Relaxed structures from a DFT study of an O vacancy near the interface of Al2O3 on Si(001)

They can include metastable forms and reference structures, such as a clean host or a free molecule. Learned potentials proposed many of the starting structures, and made any amorphous part.

A periodic cell (Al54H4O92Si104), relaxed in r2SCAN:
254
Lattice="10.8885 0 0 0 10.8885 0 0.0498 0.3116 31.9149" pbc="T T T"
O 1.453 4.246 0.025
O 4.039 7.093 0.101
Si 8.369 2.575 0.55
Si 0.237 5.295 0.52
Si 5.105 5.917 0.531
Si 6.003 10.433 0.504
Si 7.734 8.765 0.637
Si 10.694 0.428 0.682
Si 2.564 3.191 0.686
Si 3.047 8.254 0.712
Si 6.866 1.339 1.846
Si 1.383 6.963 1.8
Si 6.805 6.973 1.835
Si 1.433 1.548 1.946
Si 9.567 4.165 1.869
Si 9.49 9.694 1.885
Si 4.102 4.342 1.981
Si 4.312 9.677 2.003
Si 2.842 0.159 3.229
Si 5.514 2.844 3.15
Si 8.207 5.591 3.156
Si 0.036 8.314 3.169
Si 8.207 0.138 3.35
Si 0.01 2.855 3.314
Si 2.706 5.663 3.307
Si 5.545 8.268 3.371
Si 6.858 4.222 4.54
Si 1.418 9.678 4.546
Si 4.155 1.542 4.594
Si 1.382 4.25 4.637
Si 9.559 6.959 4.557
Si 9.569 1.504 4.678
Si 4.106 6.961 4.669
Si 6.881 9.644 4.705
Si 5.494 5.566 5.945
Si 0.074 0.13 5.96
Si 5.49 0.163 5.984
Si 2.772 2.881 5.961
Si 8.196 2.896 5.973
Si 0.022 5.616 5.967
Si 2.75 8.343 5.975
Si 8.249 8.286 6.009
Si 1.415 1.505 7.327
Si 6.852 1.525 7.346
Si 4.134 4.232 7.319
Si 9.56 4.251 7.335
Si 6.849 6.928 7.332
Si 1.4 6.971 7.333
Si 4.114 9.691 7.338
Si 9.61 9.672 7.335
Si 2.757 0.148 8.704
Si 8.238 0.151 8.681
Si 0.036 2.869 8.679
Si 5.481 2.889 8.691
Si 2.78 5.599 8.672
Si 8.211 5.596 8.709
Si 0.06 8.331 8.706
Si 5.487 8.315 8.679
Si 4.125 1.517 10.031
Si 1.406 4.239 10.022
Si 9.571 6.989 10.046
Si 6.87 9.676 10.033
Si 9.573 1.511 10.077
Si 6.85 4.234 10.061
Si 4.138 6.949 10.057
Si 1.398 9.682 10.088
Si 5.525 0.185 11.362
Si 2.748 2.857 11.376
Si 8.179 2.86 11.43
Si 0.048 5.622 11.365
Si 5.538 5.622 11.43
Si 2.766 8.301 11.414
Si 8.216 8.329 11.432
Si 0.029 0.145 11.467
Si 4.163 4.19 12.68
Si 9.54 4.295 12.696
Si 4.187 9.692 12.668
Si 1.404 1.528 12.796
Si 6.834 1.493 12.834
Si 1.385 6.943 12.778
Si 6.906 6.974 12.845
Si 9.523 9.689 12.851
Si 10.844 2.95 14.046
Si 2.826 5.528 14.001
Si 2.852 11 14.047
Si 5.534 8.427 14.099
Si 5.452 2.885 14.155
Si 8.273 5.574 14.216
Si 10.882 8.283 14.167
Si 8.148 0.152 14.276
Si 4.159 6.973 15.256
Si 1.438 4.206 15.354
Si 1.445 9.683 15.369
Si 4.095 1.496 15.529
Si 9.501 1.668 15.512
Si 6.825 4.216 15.539
Si 9.595 6.937 15.673
Si 6.761 9.689 15.721
Si 0.466 0.619 16.404
Si 2.158 2.304 16.556
Si 2.686 8.14 16.609
Si 5.689 5.922 16.669
Si 0.523 5.816 16.76
Si 7.956 2.74 17.03
Si 7.985 8.1 17.017
Si 5.568 0.458 17.065
O 1.575 7.031 17.152
O 6.836 6.936 17.331
O 6.969 1.383 17.481
H 0.148 0.344 17.835
H 4.889 5.373 17.781
O 3.627 8.696 17.786
O 2.187 2.386 18.218
O 0.461 5.051 18.21
O 8.622 8.739 18.348
O 8.272 3.342 18.474
O 5.105 0.471 18.671
Al 1.58 0.876 19.256
Al 1.08 3.641 19.251
O 1.503 10.048 19.259
Al 7.058 0.914 19.353
Al 3.742 8.294 19.458
O 8.811 0.62 19.599
O 2.522 4.684 19.63
O 0.325 2.081 19.659
O 5.414 7.654 19.744
Al 1.192 6.055 19.761
O 5.463 4.742 19.859
O 7.944 5.608 19.862
Al 8.672 9.623 19.887
O 2.269 7.49 20.003
Al 7.606 3.786 20.143
Al 6.304 6.214 20.105
O 10.727 7.212 20.081
O 6.904 10.148 20.075
Al 4.378 0.31 20.335
O 6.573 2.289 20.297
Al 0.877 8.791 20.331
O 2.834 1.127 20.492
Al 9.837 1.615 20.624
Al 3.941 4.467 20.602
O 0.281 4.688 20.582
O 4.215 9.515 20.636
Al 9.169 6.606 20.677
O 10.194 9.64 20.802
O 8.163 8.095 21.035
Al 5.96 8.926 21.007
O 9.065 3.134 21.168
O 4.134 3.067 21.655
O 5.162 0.759 21.88
O 6.185 6.532 21.866
O 10.637 0.935 22.03
O 3.436 5.54 22.042
Al 2.827 1.901 22.081
Al 5.851 2.478 22.059
O 6.937 4.011 22.08
Al 10.427 4.418 22.148
O 1.421 9.217 22.1
O 9.101 5.704 22.243
O 1.528 3.098 22.405
Al 10.702 10.043 22.5
Al 4.71 6.489 22.793
Al 8.298 8.382 22.816
Al 6.596 10.822 22.84
O 7.348 1.585 22.882
Al 8.308 3.056 22.979
Al 2.197 4.636 22.976
O 0.729 5.574 23.06
Al 7.239 5.552 23.103
O 10.054 8.301 23.177
O 4.067 8.035 23.276
O 8.228 10.099 23.331
O 2.189 0.857 23.353
O 10.055 3.146 23.45
Al 2.443 8.752 23.405
Al 0.424 1.811 23.508
Al 0.038 6.961 23.944
O 7.644 7.181 23.936
O 5.309 2.713 23.98
O 5.492 5.581 24.057
O 10.705 10.813 24.224
O 7.959 4.33 24.317
O 3.005 4.105 24.43
Al 4.865 9.179 24.47
O 5.66 10.772 24.451
O 1.5 7.794 24.559
Al 4.762 4.188 24.721
O 3.139 9.701 24.829
Al 9.106 10.433 24.853
Al 2.111 0.456 25.12
Al 5.072 1.402 25.084
O 1.039 2.057 25.296
O 10.255 6.147 25.356
Al 8.877 5.049 25.599
Al 7.414 7.671 25.627
O 3.446 1.551 25.713
O 5.729 8.29 25.716
O 8.581 9.006 25.779
Al 2.317 3.164 25.861
O 8.55 0.581 26.194
Al 2.008 8.445 26.189
O 7.728 6.104 26.441
O 1.378 10.227 26.439
O 4.486 4.309 26.501
O 1.856 4.916 26.541
O 5.872 1.972 26.567
O 9.876 4.216 26.818
O 3.48 7.431 26.771
Al 0.289 5.744 26.917
Al 3.399 5.693 27.074
Al 7.36 1.349 27.188
O 0.805 7.524 27.175
Al 8.225 9.72 27.426
Al 5.209 8.088 27.49
Al 4.722 2.835 27.681
O 2.712 2.877 27.741
O 7.234 8.278 27.776
Al 0.383 10.85 27.767
Al 9.674 2.973 28
O 9.928 9.709 28.027
O 7.962 2.641 28.172
Al 7.624 6.572 28.178
O 7.048 10.88 28.242
O 10.606 1.512 28.347
O 5.65 6.497 28.268
O 4.67 9.414 28.415
O 9.454 6.862 28.518
Al 10.658 8.112 28.498
O 0.525 5.214 28.683
O 4.415 1.336 28.777
Al 1.906 4.175 28.894
O 3.317 5.256 28.857
O 1.786 10.92 28.936
Al 2.686 1.523 28.953
O 5.601 3.744 28.963
Al 5.447 10.748 29.14
O 7.964 5.209 29.296
Al 5 5.364 29.429
Al 7.286 3.62 29.532
Al 9.819 5.395 29.618
O 9.905 3.507 29.688
O 1.639 2.672 29.909
O 0.596 8.537 29.901
Al 10.84 2.061 30.191
Al 1.403 9.92 30.382
O 5.699 10.93 30.853
O 0.382 0.405 31.031
O 5.528 5.538 31.041
O 7.537 3.146 31.154
O 10.29 6.012 31.165
H 8.203 8.706 31.165
H 3.437 2.888 31.522
O 2.634 9.625 31.504
O 9.787 1.978 31.884

A periodic cell (Al54H4O92Si104, charge +1, net moment 1 μB), relaxed in r2SCAN:
254
Lattice="10.8885 0 0 0 10.8885 0 0.0498 0.3116 31.9149" pbc="T T T"
O 4.051 7.081 0.092
Si 0.25 5.297 0.514
Si 5.116 5.909 0.538
Si 6.006 10.438 0.506
Si 8.374 2.571 0.553
Si 7.735 8.765 0.634
Si 10.701 0.422 0.688
Si 2.57 3.193 0.683
Si 3.059 8.245 0.702
Si 1.393 6.96 1.799
Si 6.812 6.971 1.836
Si 6.872 1.338 1.85
Si 1.439 1.549 1.946
Si 9.577 4.164 1.863
Si 9.492 9.688 1.886
Si 4.105 4.338 1.985
Si 4.314 9.674 1.998
Si 2.846 0.155 3.229
Si 5.518 2.839 3.155
Si 8.215 5.588 3.156
Si 0.041 8.309 3.169
Si 0.015 2.854 3.314
Si 2.711 5.66 3.311
Si 8.212 0.134 3.353
Si 5.548 8.266 3.37
Si 6.863 4.219 4.541
Si 1.421 9.675 4.546
Si 4.159 1.536 4.599
Si 1.386 4.247 4.641
Si 9.565 6.955 4.56
Si 9.573 1.502 4.68
Si 4.111 6.96 4.672
Si 6.884 9.64 4.707
Si 5.498 5.562 5.947
Si 0.078 0.127 5.962
Si 5.494 0.158 5.989
Si 2.775 2.876 5.965
Si 8.199 2.892 5.977
Si 0.026 5.612 5.972
Si 2.753 8.34 5.978
Si 8.252 8.282 6.012
Si 1.418 1.501 7.331
Si 4.138 4.229 7.323
Si 9.563 4.247 7.34
Si 6.852 6.923 7.335
Si 1.403 6.968 7.338
Si 4.115 9.685 7.344
Si 9.613 9.67 7.339
Si 6.855 1.522 7.351
Si 2.76 0.144 8.71
Si 8.241 0.148 8.688
Si 0.038 2.864 8.685
Si 5.483 2.885 8.696
Si 2.783 5.595 8.678
Si 8.212 5.59 8.714
Si 0.061 8.327 8.71
Si 5.487 8.306 8.684
Si 4.126 1.514 10.037
Si 1.408 4.234 10.028
Si 6.87 9.669 10.034
Si 9.576 1.51 10.087
Si 6.852 4.229 10.069
Si 4.14 6.941 10.068
Si 9.572 6.984 10.051
Si 1.4 9.679 10.093
Si 5.528 0.179 11.363
Si 2.748 2.853 11.385
Si 8.181 2.86 11.444
Si 0.049 5.616 11.37
Si 5.539 5.61 11.443
Si 2.765 8.296 11.421
Si 8.212 8.322 11.434
Si 0.034 0.143 11.474
Si 4.165 4.177 12.698
Si 9.542 4.299 12.714
Si 4.186 9.691 12.673
Si 1.405 1.526 12.809
Si 6.834 1.482 12.839
Si 1.383 6.936 12.783
Si 9.52 9.684 12.847
Si 6.907 6.967 12.854
Si 2.827 5.524 14.01
Si 10.841 2.947 14.062
Si 5.529 8.421 14.1
Si 2.858 10.998 14.06
Si 5.451 2.856 14.172
Si 8.276 5.581 14.239
Si 10.87 8.279 14.163
Si 8.156 0.149 14.28
Si 4.15 6.977 15.268
Si 1.442 4.201 15.364
Si 1.427 9.682 15.354
Si 9.498 1.663 15.533
Si 6.829 4.193 15.538
Si 4.1 1.469 15.573
Si 9.596 6.96 15.703
Si 6.769 9.677 15.715
Si 0.47 0.616 16.411
Si 2.163 2.3 16.573
Si 5.691 5.902 16.643
Si 2.661 8.154 16.601
Si 0.521 5.82 16.753
Si 5.597 0.41 17.093
Si 7.946 2.728 17.05
Si 7.96 8.111 17.051
O 1.58 7.025 17.18
O 6.864 6.885 17.309
O 6.949 1.387 17.532
H 0.164 0.332 17.846
H 4.903 5.366 17.774
O 3.565 8.777 17.78
O 2.188 2.381 18.244
O 0.43 5.055 18.208
O 8.439 8.78 18.45
O 8.268 3.334 18.497
O 5.235 0.316 18.765
Al 1.047 3.64 19.235
Al 1.574 0.872 19.254
O 1.482 10.044 19.292
Al 6.995 0.903 19.421
Al 3.732 8.276 19.413
O 5.458 7.674 19.497
O 8.755 0.601 19.626
O 0.303 2.078 19.647
O 2.48 4.684 19.627
Al 1.162 6.057 19.729
O 7.896 5.616 19.847
O 5.402 4.728 19.869
Al 6.241 6.197 19.952
O 2.259 7.48 19.994
Al 8.652 9.646 19.983
Al 7.594 3.787 20.14
O 10.696 7.223 20.064
O 6.539 2.311 20.326
Al 0.873 8.778 20.344
Al 4.378 11.074 20.398
O 2.853 1.056 20.499
O 6.92 10.214 20.528
Al 9.812 1.631 20.611
Al 3.884 4.461 20.605
O 0.242 4.701 20.578
Al 9.139 6.598 20.643
O 4.275 9.373 20.71
O 10.183 9.617 20.853
Al 6.011 8.669 20.954
O 8.124 8.088 21.084
O 9.037 3.148 21.17
O 4.089 3.066 21.663
O 6.044 6.775 21.72
O 5.13 0.755 21.91
O 10.647 0.958 21.999
O 3.395 5.561 22.032
Al 2.801 1.87 22.075
Al 5.811 2.516 22.062
O 6.906 4.074 22.063
O 1.442 9.228 22.108
Al 10.411 4.445 22.152
O 9.064 5.735 22.228
O 1.515 3.083 22.404
Al 10.746 10.084 22.502
Al 6.617 10.886 22.729
Al 4.65 6.54 22.759
O 7.354 1.616 22.86
Al 8.418 8.316 22.852
Al 8.296 3.09 22.969
Al 2.182 4.622 22.971
O 0.717 5.57 23.069
Al 7.23 5.569 23.109
O 10.122 8.302 23.227
O 4.102 8.102 23.304
O 8.135 10.029 23.271
O 2.161 0.823 23.355
O 10.039 3.167 23.443
Al 2.464 8.803 23.427
Al 0.397 1.821 23.513
O 5.49 5.587 23.948
O 7.593 7.194 23.917
O 5.329 2.737 23.96
Al 0.1 6.96 23.993
O 10.605 10.866 24.188
O 7.952 4.353 24.307
O 3.016 4.113 24.41
O 5.671 10.77 24.38
O 1.557 7.801 24.571
Al 4.845 9.211 24.557
Al 4.767 4.214 24.7
Al 9.019 10.454 24.807
O 3.145 9.735 24.875
Al 2.13 0.495 25.143
Al 5.098 1.41 25.055
O 1.051 2.077 25.282
O 10.252 6.157 25.367
Al 8.883 5.042 25.607
Al 7.404 7.671 25.645
O 3.471 1.58 25.69
O 5.723 8.289 25.738
O 8.555 9.016 25.735
Al 2.315 3.203 25.861
O 8.494 0.587 26.157
Al 2.017 8.464 26.216
O 7.715 6.092 26.427
O 1.355 10.252 26.418
O 5.878 1.989 26.543
O 4.492 4.341 26.476
O 1.852 4.95 26.497
O 9.882 4.21 26.816
O 3.486 7.444 26.79
Al 0.287 5.751 26.938
Al 3.383 5.704 27.079
Al 7.35 1.363 27.195
O 0.808 7.537 27.172
Al 8.216 9.732 27.399
Al 5.21 8.084 27.518
Al 4.721 2.847 27.665
O 2.712 2.9 27.733
O 7.254 8.268 27.743
Al 0.374 10.849 27.772
Al 9.678 2.975 28.011
O 9.913 9.708 27.992
O 7.965 2.648 28.174
Al 7.63 6.56 28.175
O 7.043 10.88 28.231
O 10.596 1.506 28.348
O 5.666 6.504 28.286
O 4.677 9.426 28.414
O 9.473 6.835 28.476
Al 10.644 8.119 28.486
O 0.546 5.207 28.683
O 4.417 1.342 28.75
Al 2.688 1.523 28.939
O 5.604 3.752 28.946
O 3.321 5.261 28.857
O 1.79 10.916 28.92
Al 1.917 4.175 28.955
Al 5.448 10.76 29.148
O 7.975 5.207 29.296
Al 5.004 5.366 29.439
Al 7.282 3.624 29.54
Al 9.831 5.39 29.623
O 9.923 3.509 29.691
O 1.645 2.653 29.911
O 0.575 8.56 29.883
Al 10.839 2.053 30.207
Al 1.409 9.922 30.38
O 5.701 10.95 30.853
O 0.394 0.402 31.033
O 5.54 5.52 31.047
O 7.547 3.138 31.151
O 10.307 6.025 31.155
H 8.202 8.707 31.16
H 3.445 2.893 31.516
O 2.652 9.602 31.477
O 9.793 1.97 31.879
O 1.513 4.558 31.911

A periodic cell (Al54H4O92Si104, charge +1, net moment 1 μB), relaxed in r2SCAN:
254
Lattice="10.8885 0 0 0 10.8885 0 0.0498 0.3116 31.9149" pbc="T T T"
O 1.445 4.239 0.025
O 4.026 7.08 0.098
Si 0.239 5.298 0.524
Si 5.092 5.906 0.54
Si 6.007 10.446 0.487
Si 8.364 2.579 0.552
Si 7.72 8.759 0.634
Si 10.683 0.428 0.676
Si 2.554 3.184 0.694
Si 3.043 8.25 0.708
Si 6.86 1.339 1.848
Si 1.378 6.962 1.807
Si 6.791 6.968 1.837
Si 9.56 4.167 1.87
Si 9.476 9.689 1.882
Si 1.419 1.541 1.951
Si 4.086 4.335 1.992
Si 4.309 9.68 1.989
Si 2.828 0.145 3.227
Si 5.497 2.831 3.156
Si 8.191 5.583 3.16
Si 0.018 8.305 3.171
Si 10.881 2.847 3.317
Si 2.689 5.654 3.317
Si 8.191 0.127 3.353
Si 5.528 8.264 3.369
Si 6.84 4.209 4.543
Si 1.4 9.665 4.548
Si 4.136 1.526 4.6
Si 1.363 4.237 4.646
Si 9.54 6.948 4.563
Si 9.55 1.494 4.682
Si 4.089 6.955 4.673
Si 6.863 9.633 4.71
Si 5.471 5.551 5.947
Si 0.052 0.114 5.964
Si 5.467 0.145 5.992
Si 2.749 2.862 5.969
Si 8.172 2.879 5.979
Si 10.885 5.599 5.977
Si 2.726 8.326 5.981
Si 8.225 8.27 6.018
Si 1.39 1.485 7.336
Si 4.112 4.215 7.324
Si 9.533 4.231 7.345
Si 6.823 6.906 7.339
Si 1.375 6.954 7.342
Si 4.088 9.67 7.347
Si 9.587 9.656 7.343
Si 6.828 1.507 7.354
Si 2.728 0.122 8.716
Si 8.21 0.13 8.691
Si 10.892 2.842 8.689
Si 5.454 2.868 8.7
Si 2.751 5.574 8.681
Si 8.178 5.57 8.721
Si 0.031 8.31 8.716
Si 5.454 8.285 8.687
Si 4.092 1.496 10.037
Si 1.372 4.214 10.029
Si 6.838 9.647 10.034
Si 9.545 1.483 10.096
Si 6.822 4.203 10.08
Si 4.104 6.92 10.073
Si 9.538 6.966 10.054
Si 1.367 9.656 10.105
Si 5.489 0.152 11.358
Si 2.703 2.824 11.384
Si 5.498 5.583 11.448
Si 10.9 5.594 11.371
Si 2.724 8.263 11.434
Si 8.182 8.305 11.439
Si 10.886 0.114 11.492
Si 8.151 2.829 11.456
Si 4.11 4.152 12.694
Si 9.524 4.266 12.721
Si 4.142 9.672 12.671
Si 6.801 1.437 12.84
Si 1.369 1.5 12.824
Si 1.333 6.906 12.803
Si 6.874 6.943 12.848
Si 9.489 9.649 12.872
Si 2.758 5.474 14.025
Si 5.387 2.804 14.137
Si 10.817 2.923 14.09
Si 5.493 8.4 14.085
Si 2.806 10.956 14.072
Si 8.248 5.555 14.227
Si 10.832 8.242 14.208
Si 8.125 11.004 14.302
Si 4.055 6.995 15.225
Si 1.408 4.156 15.436
Si 1.375 9.665 15.402
Si 9.461 1.649 15.549
Si 6.789 4.136 15.464
Si 4.062 1.425 15.563
Si 9.57 6.88 15.745
Si 6.719 9.632 15.728
Si 0.408 0.595 16.473
Si 5.598 5.838 16.484
Si 2.152 2.241 16.626
Si 2.611 8.134 16.649
Si 0.499 5.754 16.866
Si 7.884 2.732 17.036
Si 5.563 0.389 17.093
Si 7.939 8.069 17.05
O 1.544 6.99 17.218
O 6.792 6.768 17.369
O 6.917 1.372 17.505
H 4.873 5.348 17.693
O 3.582 8.71 17.793
H 0.059 0.283 17.882
O 2.29 2.316 18.29
O 0.452 5.002 18.336
O 8.118 3.405 18.461
O 8.392 8.714 18.464
O 5.186 0.327 18.735
Al 6.359 6.199 19.117
O 1.473 10.02 19.239
Al 1.614 0.839 19.341
Al 1.25 3.607 19.293
Al 6.983 0.945 19.408
Al 3.762 8.252 19.448
O 2.674 4.736 19.514
O 5.465 7.619 19.505
O 8.745 0.663 19.599
O 0.355 2.095 19.638
O 7.943 5.728 19.71
O 5.602 4.762 19.758
Al 1.258 6.032 19.807
O 2.278 7.489 20.008
Al 8.605 9.71 19.96
Al 7.443 3.909 20.134
O 10.728 7.156 20.098
O 6.504 2.323 20.333
Al 0.871 8.772 20.334
O 6.86 10.239 20.433
Al 4.459 11.008 20.405
O 2.906 0.951 20.552
Al 9.802 1.735 20.568
Al 4.056 4.542 20.57
Al 9.079 6.724 20.598
O 4.331 9.321 20.739
O 0.622 4.588 20.784
O 10.154 9.621 20.776
Al 6.082 8.549 20.99
O 9.001 3.261 21.094
O 8.082 8.181 21.095
O 4.118 3.101 21.594
O 6.02 6.938 21.922
O 5.056 0.799 21.972
O 10.607 0.994 21.951
O 6.855 4.153 22.037
O 3.433 5.579 22
O 1.389 9.26 22.037
Al 5.811 2.561 22.061
Al 10.38 4.601 22.147
O 9.062 5.824 22.133
Al 3.054 1.66 22.178
Al 10.696 10.1 22.443
O 1.711 2.777 22.605
O 7.335 1.685 22.837
Al 4.549 6.696 22.823
Al 6.604 10.92 22.797
Al 8.266 3.199 22.913
Al 2.192 4.522 22.86
Al 8.409 8.381 22.877
O 0.764 5.578 23.108
Al 7.091 5.71 23.072
O 10.119 8.349 23.197
O 8.166 10.105 23.297
O 2.532 0.317 23.407
O 10.037 3.258 23.361
O 4.048 8.311 23.364
Al 2.477 9.252 23.412
Al 0.297 1.864 23.494
O 5.296 2.785 23.944
O 5.416 5.689 23.997
Al 0.208 7.066 23.974
O 7.655 7.249 23.968
O 10.622 10.936 24.119
O 7.949 4.472 24.234
O 2.999 4.194 24.388
O 5.683 10.808 24.429
O 1.571 8.066 24.517
Al 4.733 4.273 24.687
Al 4.849 9.248 24.696
Al 9.05 10.568 24.831
Al 5.117 1.464 25.066
Al 2.196 0.494 25.232
O 1.115 2.053 25.171
O 10.3 6.243 25.337
O 3.258 9.739 25.284
Al 8.91 5.131 25.541
O 3.492 1.666 25.692
Al 7.447 7.731 25.669
Al 2.321 3.241 25.809
O 5.771 8.297 25.809
O 8.508 9.17 25.816
O 8.598 0.874 26.027
Al 2.085 8.537 26.204
O 7.761 6.149 26.433
O 1.258 10.333 26.416
O 5.898 2.027 26.542
O 4.474 4.338 26.473
O 1.847 4.959 26.5
O 9.884 4.258 26.767
O 3.51 7.426 26.824
Al 0.295 5.8 26.923
Al 7.405 1.417 27.131
Al 3.382 5.699 27.084
O 0.853 7.585 27.162
Al 8.215 9.681 27.537
Al 4.718 2.856 27.65
Al 5.195 8.058 27.555
O 2.679 2.898 27.72
Al 0.34 10.888 27.789
O 7.271 8.258 27.865
Al 9.679 3.024 27.975
O 9.912 9.725 28.074
O 7.975 2.677 28.173
Al 7.647 6.551 28.189
O 7.071 10.922 28.165
O 10.591 1.55 28.345
O 5.679 6.478 28.294
O 9.511 6.841 28.465
Al 10.692 8.123 28.496
O 4.709 9.417 28.457
O 4.406 1.345 28.726
O 0.552 5.223 28.671
Al 2.677 1.531 28.929
O 5.607 3.743 28.948
Al 1.91 4.169 28.921
O 3.321 5.244 28.86
O 1.776 10.925 28.926
Al 5.467 10.787 29.122
O 7.99 5.22 29.315
Al 5 5.35 29.441
Al 7.291 3.633 29.535
Al 9.85 5.406 29.621
O 9.925 3.535 29.678
O 1.645 2.664 29.915
O 0.605 8.538 29.913
Al 10.833 2.077 30.191
Al 1.404 9.93 30.384
O 5.741 10.982 30.829
O 0.373 0.41 31.024
O 5.519 5.513 31.057
O 7.538 3.15 31.153
O 10.305 6.031 31.164
H 8.193 8.694 31.164
H 3.432 2.879 31.534
O 2.636 9.629 31.503
O 9.783 1.985 31.878
